Crystal record: KAg3HfTe4 (P-43m)

This crystal was built from NaAg3TiTe4 (P-43m; itself a constructed crystal) by replacing Ti by Hf, then replacing Na by K.

Method
PBEsol: plane-wave DFT (GPAW), gave the structure
HSE06: hybrid DFT (VASP), relaxed for itself
PET-MAD-S 1.6: machine-learned potential, relaxed for itself

Computing times, on virtual CPUs of a shared Intel Xeon server
Method | k-points | One run
PBEsol (GPAW) | 4×4×4 | 72 s on 2 CPUs
r2SCAN (GPAW) | 4×4×4 | 2.9 min on 2 CPUs
MVS (VASP) | 4×4×4 | not given
HSE06 (VASP) | 3×3×3 | not given
M06-SX (VASP) | 3×3×3 | not given
PET-MAD-S 1.6 | n/a | under 1 s on 1 CPU
One run is the wall time to compute the 9-atom cell from scratch, at fixed geometry with those k-points, plus any analysis of its bands, orbitals and charges, which differs between methods. Semilocal runs correct the energies, forces and stresses of HSE06 (VASP) and M06-SX (VASP) for a coarse k-mesh, and a single run's time leaves them out.

Spin-orbit coupling is left out of the properties listed below, though the crystal holds Te. The HSE06 k-mesh is coarse, which can put its gap about 0.05 eV off.

Structure
{"space_group": "P-43m (No. 215)", "abc_angstrom": [6.723, 6.723, 6.723], "angles": [90, 90, 90], "sites": [["K", "1a", 0, 0, 0], ["Hf", "1b", 0.5, 0.5, 0.5], ["Ag", "3c", 0, 0.5, 0.5], ["Te", "4e", 0.2694, 0.2694, 0.2694]]}

Stability
At 0 K, PBEsol finds almost no stiffness against one strain, though local-orbital LDA in the program SIESTA finds no imaginary vibration at the zone centre.

Properties
Property | Method and value
Band gap (eV) | PBEsol gives 1.43, HSE06 gives 2.28
Formation energy (eV/atom) | PBEsol gives −0.437, HSE06 gives −0.655, PET-MAD-S 1.6 gives −0.590
Volume per atom (Å³) | PBEsol gives 33.77, HSE06 gives 36.15, PET-MAD-S 1.6 gives 35.52
Bulk modulus (GPa) | PET-MAD-S 1.6 gives 27
Harmonic-mean electron mass (m_e) | PBEsol gives 0.342, HSE06 gives 0.416
Harmonic-mean hole mass (m_e) | PBEsol gives 0.49, HSE06 gives 0.57

In PBEsol the gap is indirect; the valence edge is mainly Te p and Ag d; the conduction edge is mainly Ag s and Te s. MVS in the program VASP disagrees on the harmonic-mean electron mass, giving 0.896 m_e.